Relaxed structures: CrPd4Au4

Films of CrPd4Au4 were cut with (100) or (110) faces. Each has the bulk's composition, and bare surfaces. Indices refer to the conventional cell of the ordered crystal (I4/mmm). The in-plane lattice was held at the bulk's, and all atoms relaxed.

The (100) surface of CrPd4Au4 (I4/mmm), 8.4 Å film, spin-polarized, not the ground state, relaxed in r2SCAN:
18
Lattice="3.9492 0 0 0 8.5416 0 0 0 20.1439" pbc="T T F"
Au 0 0 6.544
Pd 0 2.911 6.601
Pd 0 5.63 6.601
Au 1.975 1.479 7.897
Cr 1.975 4.271 7.885
Au 1.975 7.062 7.897
Pd 0 2.872 9.325
Pd 0 5.669 9.325
Au 0 0 9.435
Au 1.975 4.271 10.709
Pd 1.975 1.399 10.819
Pd 1.975 7.143 10.819
Au 0 2.791 12.247
Au 0 5.75 12.247
Cr 0 0 12.259
Pd 1.975 1.359 13.543
Pd 1.975 7.182 13.543
Au 1.975 4.271 13.6

The (100) surface of CrPd4Au4 (I4/mmm), 8.4 Å film, spin-polarized, not the ground state, relaxed in PBEsol:
18
Lattice="3.9044 0 0 0 8.448 0 0 0 20.1439" pbc="T T F"
Au 0 0 6.581
Pd 0 2.891 6.644
Pd 0 5.557 6.644
Au 1.952 1.467 7.924
Cr 1.952 4.224 7.917
Au 1.952 6.981 7.924
Pd 0 2.85 9.33
Pd 0 5.598 9.33
Au 0 0 9.434
Au 1.952 4.224 10.709
Pd 1.952 1.374 10.813
Pd 1.952 7.074 10.813
Cr 0 0 12.227
Au 0 2.757 12.22
Au 0 5.691 12.22
Pd 1.952 1.333 13.499
Pd 1.952 7.115 13.499
Au 1.952 4.224 13.563

The (110) surface of CrPd4Au4 (I4/mmm), 11.9 Å film, spin-polarized, not the ground state, relaxed in r2SCAN:
18
Lattice="6.3544 -0.0007 0 -1.2268 3.7539 0 0 0 22.8828" pbc="T T F"
Pd 0 0 6.543
Au 3.841 1.255 6.452
Au 1.287 2.498 6.452
Pd 1.897 0.62 8.433
Cr -0.613 1.877 8.401
Pd 3.23 3.133 8.433
Pd 0 0 10.37
Au 3.871 1.265 10.409
Au 1.257 2.488 10.409
Au 1.87 0.611 12.474
Pd -0.613 1.877 12.513
Au 3.258 3.142 12.474
Cr 0 0 14.482
Pd 3.844 1.256 14.45
Pd 1.284 2.497 14.45
Pd -0.613 1.877 16.34
Au 1.9 0.621 16.431
Au 3.228 3.132 16.431

The (110) surface of CrPd4Au4 (I4/mmm), 11.9 Å film, spin-polarized, not the ground state, relaxed in PBEsol:
18
Lattice="6.2845 0 0 -1.2128 3.7112 0 0 0 22.8828" pbc="T T F"
Au 3.797 1.241 6.506
Au 1.275 2.47 6.506
Pd 0 0 6.602
Cr -0.606 1.856 8.43
Pd 1.863 0.609 8.462
Pd 3.209 3.102 8.462
Pd 0 0 10.375
Au 3.828 1.251 10.417
Au 1.244 2.46 10.417
Au 1.85 0.605 12.465
Pd -0.606 1.856 12.508
Au 3.221 3.106 12.465
Pd 3.815 1.247 14.421
Pd 1.257 2.464 14.421
Cr 0 0 14.452
Pd -0.606 1.856 16.281
Au 1.881 0.615 16.377
Au 3.191 3.097 16.377
